Relaxed surfaces of Sr3B6O11F2 (P21)

Miller indices refer to the conventional cell with roughly a = 6.4 Å, b = 8.3 Å, c = 9.4 Å, beta = 101.5°. A slab's termination, or an adsorbate's site, needn't be the most stable one. Unless it was free, the lattice is the bulk crystal's, which may come from another functional.

A (10-1) slab (24 B, 8 F, 44 O and 12 Sr atoms), relaxed in r2SCAN with the first 36 atoms held:
88
Lattice="8.251 0 0 0 10.2447 0 0 0 26.4867" pbc="T T F"
O 5.862 8.769 11.361
O 4.315 7.043 11.544
O 8.057 9.57 11.615
O 6.814 2.736 11.732
B 2.917 6.675 11.658
F 3.628 3.023 11.826
B 6.722 9.725 11.831
O 2.072 7.874 11.904
B 0.809 0.339 12.095
Sr 1.277 3.691 12.242
Sr 5.403 4.734 12.171
B 4.935 8.086 12.318
O 6.197 0.551 12.509
F 7.754 5.402 12.587
B 2.596 8.944 12.582
O 2.688 5.689 12.68
B 7.043 1.749 12.754
O 3.931 9.099 12.798
O 0.189 1.382 12.868
O 1.736 9.9 13.052
O 5.716 7.603 13.435
Sr 8.245 7.432 13.825
O 6.553 2.32 14.047
B 2.97 5.792 14.113
O 4.422 5.717 14.381
O 2.403 7.074 14.646
B 7.24 3.296 14.73
O 0.353 3.361 14.659
O 2.339 4.647 14.747
B 5.26 6.88 14.65
Sr 5.267 0.077 14.885
F 7.593 9.55 14.981
F 3.467 1.682 15.167
Sr 1.141 0.911 15.262
O 6.465 6.586 15.4
B 3.115 7.937 15.417
O 5.791 4.998 7.799
Sr 8.078 4.58 8.256
O 4.411 3.028 8.61
O 6.812 9.452 8.689
O 0.406 0.651 8.844
B 3.079 3.08 8.785
B 5.305 4.231 8.836
O 2.408 4.329 8.858
B 7.295 0.385 9.045
O 2.381 1.942 9.028
F 7.936 6.767 9.03
Sr 5.52 7.491 9.115
F 3.505 9.006 9.322
Sr 1.104 8.591 9.588
B 1.113 1.571 9.716
O 6.422 3.798 9.745
B 3.11 5.232 9.666
O 6.561 1.347 9.752
O 4.45 5.15 9.769
O 0.295 2.742 10.025
B 7.067 2.619 10.298
O 2.378 6.133 10.371
Sr 4.203 0.903 10.525
O 1.588 0.813 10.946
O 6.511 4.167 15.469
B 1.141 4.349 15.513
O 4.482 7.86 15.496
O 0.273 5.508 15.814
B 7.069 5.441 15.993
O 2.44 8.933 16.077
Sr 4.085 3.847 16.38
O 1.622 3.63 16.686
O 6.039 1.133 17.292
O 8.141 2.132 17.329
O 4.365 9.847 17.288
O 6.667 5.458 17.467
B 2.897 9.37 17.497
B 4.764 0.806 17.721
B 6.852 2.172 17.681
F 3.552 5.74 17.658
O 2.092 0.343 17.755
B 0.904 3.14 17.84
Sr 1.205 6.699 18.014
Sr 5.228 7.49 17.966
B 7.139 4.375 18.143
B 2.566 1.475 18.327
O 6.28 3.283 18.261
O 3.965 1.698 18.364
O 2.886 8.346 18.391
O 0.187 4.268 18.504
F 7.474 7.827 18.633
O 1.813 2.512 18.742

A (10-3) slab (48 B, 16 F, 88 O and 24 Sr atoms), relaxed in r2SCAN with the first 60 atoms held:
176
Lattice="8.251 0 0 0 19.5737 0 0 0 26.8071" pbc="T T F"
O 4.315 4.724 11.208
B 4.935 6.022 11.224
F 3.467 10.804 11.282
O 4.422 19.249 11.282
O 1.591 13.288 11.393
B 2.917 4.493 11.516
O 6.465 0.977 11.599
Sr 1.141 10.235 11.811
Sr 5.267 9.338 11.995
O 2.339 18.597 12.206
B 7.043 15.081 12.289
O 5.716 6.286 12.412
O 0.297 0.325 12.523
F 7.593 8.769 12.524
B 0.809 13.551 12.582
O 0.189 14.85 12.597
B 7.096 0.42 12.784
Sr 8.245 6.375 12.828
O 8.057 12.449 12.786
O 6.197 13.966 12.793
O 2.688 4.292 12.922
B 6.722 12.701 12.87
O 0.353 17.503 12.888
F 7.754 4.005 13.015
O 5.862 11.651 13.05
O 6.553 16.3 13.002
B 7.24 17.492 12.984
B 1.135 18.798 12.987
Sr 5.403 3.22 13.069
O 6.529 18.643 13.104
Sr 1.277 2.416 13.738
O 2.403 6.567 13.703
F 3.628 1.631 13.792
B 5.26 6.412 13.82
B 3.115 7.718 13.823
O 2.428 8.909 13.805
O 1.736 13.558 13.758
O 6.814 1.344 13.885
O 4.478 7.707 13.919
B 2.596 12.508 13.937
B 2.97 5.216 14.023
O 2.072 11.244 14.014
O 3.931 12.76 14.021
Sr 4.12 18.834 13.979
O 4.315 10.36 14.21
B 4.935 11.658 14.226
O 4.422 5.311 14.284
F 3.467 16.44 14.283
O 1.591 18.924 14.395
B 2.917 10.129 14.518
O 6.465 6.613 14.601
Sr 1.141 15.871 14.812
Sr 5.267 14.974 14.996
O 2.339 4.659 15.208
B 7.043 1.143 15.291
O 5.716 11.922 15.414
O 0.297 5.961 15.525
F 7.593 14.405 15.525
O 0.189 0.912 15.599
B 0.809 19.187 15.583
F 3.195 9.348 6.909
Sr 1.091 9.999 7.683
O 2.36 14.977 7.83
O 4.493 16.034 7.811
B 3.102 16.145 7.757
O 2.452 17.312 7.77
O 7.045 9.605 7.863
O 2.011 0.093 8.014
B 2.449 1.406 7.983
O 1.632 2.434 8.031
O 3.884 1.607 8.098
F 3.633 5.26 8.096
B 5.109 14.85 8.238
O 4.285 18.832 8.249
Sr 4.066 7.704 8.254
O 4.322 13.722 8.386
B 2.937 13.884 8.419
B 2.829 18.538 8.448
B 4.641 0.525 8.527
O 6.38 14.939 8.638
O 1.686 7.561 8.656
Sr 1.256 4.726 8.803
Sr 5.156 3.678 9.093
F 7.482 3.354 9.233
B 7.074 9.44 9.212
O 2.272 12.971 9.152
O 5.688 0.775 9.39
O 0.248 14.255 9.591
Sr 0.044 0.883 9.695
B 0.838 7.855 9.736
O 6.178 8.286 9.716
O 0.206 9.152 9.757
O 0.318 11.859 9.83
B 7.083 14.333 9.811
O 8.042 6.758 9.912
B 6.718 7.044 9.89
O 2.653 18.284 9.893
O 5.824 5.998 10.03
B 7.192 11.82 9.97
B 1.045 13.14 9.989
Sr 5.422 17.231 10.003
F 7.719 18.067 9.978
O 6.549 10.625 10.059
O 6.499 12.997 10.127
F 3.62 15.508 10.566
Sr 1.212 16.386 10.612
O 2.384 0.945 10.753
O 2.427 3.285 10.803
B 5.249 0.798 10.891
B 3.089 2.087 10.859
O 6.781 15.294 10.888
O 4.458 2.075 10.987
O 2.086 5.587 11.016
B 2.574 6.874 11.044
O 3.918 7.128 11.033
B 2.938 19.155 11.019
O 1.664 7.877 11.054
Sr 4.142 13.139 11.1
Sr 0.017 12.071 15.707
O 6.211 0.049 15.791
O 0.333 3.561 15.82
B 7.063 6.055 15.788
O 5.79 17.333 15.753
O 8.044 18.082 15.774
B 6.7 18.336 15.763
B 7.215 3.55 15.948
B 1.123 4.838 15.916
O 2.655 9.916 15.919
O 6.553 2.351 16.004
O 6.509 4.691 16.055
Sr 5.338 8.823 16.195
F 7.746 9.702 16.242
O 2.374 12.213 16.68
O 2.424 14.585 16.748
F 3.593 7.142 16.829
Sr 1.296 7.979 16.804
B 5.17 12.069 16.818
B 3.067 13.39 16.837
O 1.699 19.212 16.777
O 6.779 6.926 16.914
B 2.593 18.165 16.917
O 3.917 18.452 16.895
B 2.958 10.876 16.996
O 4.444 13.35 16.977
Sr 4.17 4.753 17.112
O 4.331 16.058 17.05
O 2.052 16.924 17.091
B 4.963 17.354 17.071
O 4.374 10.954 17.216
O 1.562 4.861 17.418
F 3.357 2.282 17.574
B 2.949 15.77 17.596
Sr 1.03 1.958 17.714
O 6.398 12.239 17.656
Sr 5.381 0.91 18.005
O 2.254 10.27 18.169
O 5.811 17.649 18.151
B 0.516 5.111 18.28
B 6.954 6.672 18.359
B 7.062 11.325 18.389
O 0.197 11.488 18.421
O 0.159 6.378 18.558
B 0.983 10.36 18.569
Sr 8.191 17.506 18.553
F 7.758 0.376 18.712
O 8.009 4.029 18.709
O 5.758 3.202 18.776
B 6.575 4.23 18.824
O 6.136 5.543 18.793
O 2.919 15.605 18.944
O 6.577 7.898 19.037
B 7.227 9.064 19.05
O 0.368 9.176 18.996
O 6.485 10.233 18.977
Sr 5.217 15.211 19.124
F 7.321 15.862 19.898

A (10-1) slab (24 B, 8 F, 44 O and 12 Sr atoms), relaxed in r2SCAN with the first 36 atoms held:
88
Lattice="8.251 0 0 0 10.2447 0 0 0 26.6481" pbc="T T F"
F 3.628 0.214 11.214
B 6.722 6.917 11.219
O 2.072 5.065 11.292
B 0.809 7.775 11.483
Sr 1.277 0.883 11.63
Sr 5.403 1.925 11.559
B 4.935 5.278 11.706
O 6.197 7.987 11.897
F 7.754 2.594 11.975
B 2.596 6.136 11.97
O 2.688 2.881 12.069
B 7.043 9.186 12.143
O 3.931 6.291 12.186
O 0.189 8.818 12.257
O 1.736 7.092 12.44
O 5.716 4.795 12.823
Sr 8.245 4.624 13.213
O 6.553 9.756 13.435
B 2.97 2.984 13.501
O 4.422 2.909 13.769
O 0.353 0.553 14.047
B 5.26 4.072 14.038
O 2.403 4.266 14.034
B 7.24 0.487 14.119
O 2.339 1.839 14.136
Sr 5.267 7.513 14.274
F 7.593 6.742 14.369
F 3.467 9.119 14.555
Sr 1.141 8.348 14.65
O 6.465 3.778 14.789
B 3.115 5.129 14.806
O 6.529 1.35 14.89
B 1.135 1.544 14.886
O 4.478 5.063 14.877
O 0.297 2.708 15.155
B 7.096 2.632 15.423
O 6.575 6.73 7.965
O 4.324 0.064 8.169
B 2.928 0.155 8.266
O 0.305 7.963 8.296
O 2.342 1.394 8.403
B 7.175 7.817 8.414
O 2.289 9.246 8.392
Sr 5.421 4.825 8.594
B 5.12 1.068 8.67
F 7.577 4.034 8.813
F 3.382 6.181 8.779
O 4.472 2.316 8.927
B 3.069 2.373 9.014
Sr 0.969 5.641 8.991
O 6.366 0.959 9.1
B 1.027 8.911 9.12
O 6.495 8.778 9.173
O 0.264 10.068 9.479
O 2.453 3.33 9.729
B 7.1 10.004 9.693
Sr 4.146 8.218 9.967
O 1.579 8.192 10.342
O 5.84 5.975 10.76
O 4.324 4.228 10.93
B 2.923 3.878 11.044
O 8.052 6.736 11.045
O 6.794 10.172 11.131
O 2.402 6.083 15.484
Sr 4.143 0.879 15.78
O 1.59 0.806 16.103
O 5.844 8.873 16.342
O 4.333 7.033 16.572
B 2.967 6.571 16.843
O 8.098 9.488 16.839
O 6.829 2.747 16.899
B 6.736 9.69 16.931
F 3.765 2.921 17.045
O 2.111 7.798 17.121
Sr 1.48 3.678 17.244
B 0.916 0.286 17.277
Sr 5.323 4.897 17.375
B 5.02 7.984 17.431
O 6.271 0.579 17.589
B 7.192 1.607 17.557
O 2.848 5.575 17.805
B 2.707 8.885 17.754
O 0.22 1.406 17.975
F 7.876 5.091 18.036
O 4.032 8.964 17.975
O 1.848 9.889 18.164
O 5.96 7.404 18.279
Sr 0.008 7.339 18.423

A (001) slab (24 B, 8 F, 44 O and 12 Sr atoms), relaxed in r2SCAN:
88
Lattice="6.3855 0 0 0 8.251 0 0 0 33.0113" pbc="T T F"
O 5.68 4.583 7.878
O 0.807 6.517 8.145
Sr 3.218 5.911 8.212
B 5.479 3.3 8.251
O 4.23 2.775 8.366
F 4.172 7.905 8.542
O 0.185 2.496 8.696
B 0.221 5.425 8.729
B 1.317 3.133 9.199
O 1.358 4.482 9.2
Sr 6.242 8.239 9.525
B 3.718 2.9 9.729
O 2.317 2.406 9.776
O 5.811 5.757 9.989
O 3.826 4.305 10.165
O 4.493 2.04 10.669
B 4.98 4.906 10.816
F 1.82 7.448 10.894
B 5.566 2.527 11.37
O 5.843 3.855 11.468
Sr 1.857 5.155 11.709
O 4.397 5.749 11.908
O 0.033 1.634 11.974
Sr 2.635 1.052 12.179
O 4.997 7.982 12.409
B 5.257 6.65 12.482
F 2.834 3.352 12.965
B 5.888 0.747 13.065
O 6.36 6.146 13.127
O 0.672 0.145 13.651
O 5.118 1.551 13.99
O 2.135 6.51 14.033
B 0.727 7.008 14.074
Sr 4.814 4.087 14.319
B 3.182 7.207 14.588
O 3.146 0.321 14.661
O 4.261 6.503 15.019
B 4.334 1.107 15.18
O 0.246 6.812 15.413
F 0.439 3.618 15.6
O 3.789 2.316 15.765
B 5.293 7.076 15.939
Sr 1.118 1.262 16.002
O 5.081 0.277 16.118
O 3.93 4.402 16.894
Sr 1.508 5.387 17.009
B 3.717 2.951 17.072
O 5.221 6.442 17.246
F 2.186 7.744 17.412
O 2.379 2.687 17.598
B 4.677 5.232 17.831
O 4.75 2.378 17.992
O 5.865 4.447 18.35
B 5.829 3.082 18.423
Sr 4.196 8.213 18.693
B 1.898 2.883 18.937
O 0.49 2.385 18.978
O 3.893 5.677 19.021
O 1.954 4.27 19.36
O 2.65 2.02 19.885
B 3.122 4.873 19.946
F 6.177 7.478 20.046
B 3.754 2.524 20.529
O 4.014 3.856 20.603
Sr 6.376 5.177 20.832
O 2.592 5.76 21.037
O 4.614 1.624 21.103
Sr 0.768 1.03 21.302
O 3.167 7.98 21.544
B 3.445 6.653 21.641
F 0.805 3.323 22.117
B 4.031 0.78 22.195
O 4.518 6.165 22.343
O 5.184 0.179 22.846
O 3.2 1.632 23.022
O 0.308 6.531 23.235
B 5.293 7.025 23.283
Sr 2.769 4.113 23.486
O 1.267 0.357 23.812
B 1.309 7.259 23.813
B 2.405 1.299 24.283
O 2.44 6.622 24.316
F 4.839 3.78 24.47
O 4.781 6.9 24.646
Sr 5.793 1.786 24.8
B 3.532 7.426 24.76
O 1.819 2.392 24.867
O 3.331 0.458 25.133

A (10-2) slab (36 B, 12 F, 66 O and 18 Sr atoms), relaxed in r2SCAN with the first 44 atoms held:
132
Lattice="8.251 0 0 0 14.2571 0 0 0 27.0735" pbc="T T F"
B 2.97 4.653 11.849
O 2.403 6.04 11.821
B 5.26 5.865 11.903
O 4.422 4.691 12.124
B 7.043 0.404 12.231
B 3.115 7.141 12.18
O 8.057 11.984 12.163
B 0.809 13.105 12.195
O 4.478 7.109 12.272
O 5.862 11.149 12.252
B 6.722 12.213 12.298
O 2.428 8.309 12.414
O 0.189 0.114 12.484
O 6.197 13.466 12.489
O 6.465 5.897 12.708
O 2.339 3.859 12.89
O 4.315 9.642 13.115
O 2.072 10.547 13.11
O 6.553 1.447 13.185
O 0.353 2.646 13.327
B 2.596 11.8 13.3
O 1.736 12.864 13.346
B 7.24 2.615 13.418
B 2.917 9.351 13.367
B 4.935 10.908 13.404
O 3.931 12.028 13.435
O 0.297 5.065 13.474
B 1.135 3.891 13.696
B 7.096 5.103 13.75
O 6.529 3.715 13.778
F 3.467 1.314 14.467
Sr 5.403 7.78 14.617
O 5.716 10.915 14.62
Sr 4.12 3.718 14.673
F 7.754 8.559 14.73
O 2.688 8.859 14.7
Sr 1.141 0.646 14.864
Sr 5.267 13.987 14.855
O 6.814 5.774 15.02
F 3.628 6.074 14.99
Sr 8.245 10.916 15.046
O 1.591 3.718 15.099
Sr 1.277 6.854 15.102
F 7.593 13.32 15.253
O 2.375 1.188 7.791
O 4.5 2.234 8.022
B 3.106 2.35 8.001
O 8.107 7.177 8.03
B 6.721 7.329 8.102
O 4.344 14.116 8.129
B 2.951 0.012 8.175
B 5.123 1.003 8.2
O 5.951 6.272 8.206
O 6.23 8.644 8.222
O 0.191 9.532 8.215
O 2.448 3.459 8.333
B 0.664 8.233 8.31
B 7.091 9.694 8.392
O 6.398 1.021 8.617
O 1.907 8.125 8.849
O 2.3 13.259 8.775
O 6.549 10.834 8.912
O 4.312 4.805 9.04
O 2.092 5.754 8.982
B 2.688 6.957 9.025
B 2.918 4.534 9.222
O 0.329 12.02 9.198
B 7.235 12.023 9.22
B 4.962 6.036 9.275
O 3.986 7.192 9.322
O 0.261 0.154 9.444
B 7.09 0.212 9.645
O 6.492 13.073 9.627
B 1.07 13.246 9.583
Sr 5.396 3.003 10.408
F 3.57 10.684 10.376
O 5.738 6.055 10.527
F 7.719 3.649 10.646
O 2.65 4.022 10.581
F 3.63 1.173 10.666
F 7.713 8.502 10.746
Sr 5.249 9.01 10.736
Sr 1.271 10.182 10.699
Sr 4.157 13.053 10.659
O 6.762 0.884 10.902
Sr 1.264 2.01 10.858
Sr 0.019 5.93 10.856
O 1.598 13.033 10.98
B 2.967 9.519 15.97
B 5.292 10.713 16.05
O 2.417 10.928 15.97
O 5.821 1.785 16.183
O 8.059 2.578 16.288
B 6.704 2.807 16.314
B 0.816 3.72 16.316
B 7.033 5.284 16.341
O 4.423 9.544 16.255
B 3.152 12.044 16.269
O 4.513 11.954 16.434
O 2.561 13.275 16.384
O 6.206 4.07 16.545
O 0.182 4.976 16.625
O 6.49 10.696 16.834
O 2.338 8.672 16.964
O 6.498 6.277 17.337
O 0.265 7.494 17.323
O 4.428 0.295 17.418
O 2.115 1.145 17.415
B 2.622 2.412 17.437
B 5.016 1.599 17.524
O 3.941 2.704 17.467
O 1.72 3.467 17.492
B 7.172 7.486 17.567
O 0.335 9.878 17.647
B 3.009 14.142 17.628
B 1.139 8.673 17.873
B 7.128 10.002 18.031
O 6.508 8.55 18.062
O 5.887 1.92 18.587
Sr 4.005 8.598 18.722
Sr 8.201 1.57 18.777
Sr 5.466 4.324 18.84
Sr 1.268 5.799 18.83
Sr 5.329 12.474 18.796
O 2.755 13.468 18.793
F 3.68 5.921 19.217
O 1.574 8.274 19.154
O 6.938 10.711 19.205
Sr 1.122 11.65 19.163
F 7.703 13.581 19.251
F 3.552 10.799 19.409
F 7.82 4.099 19.6
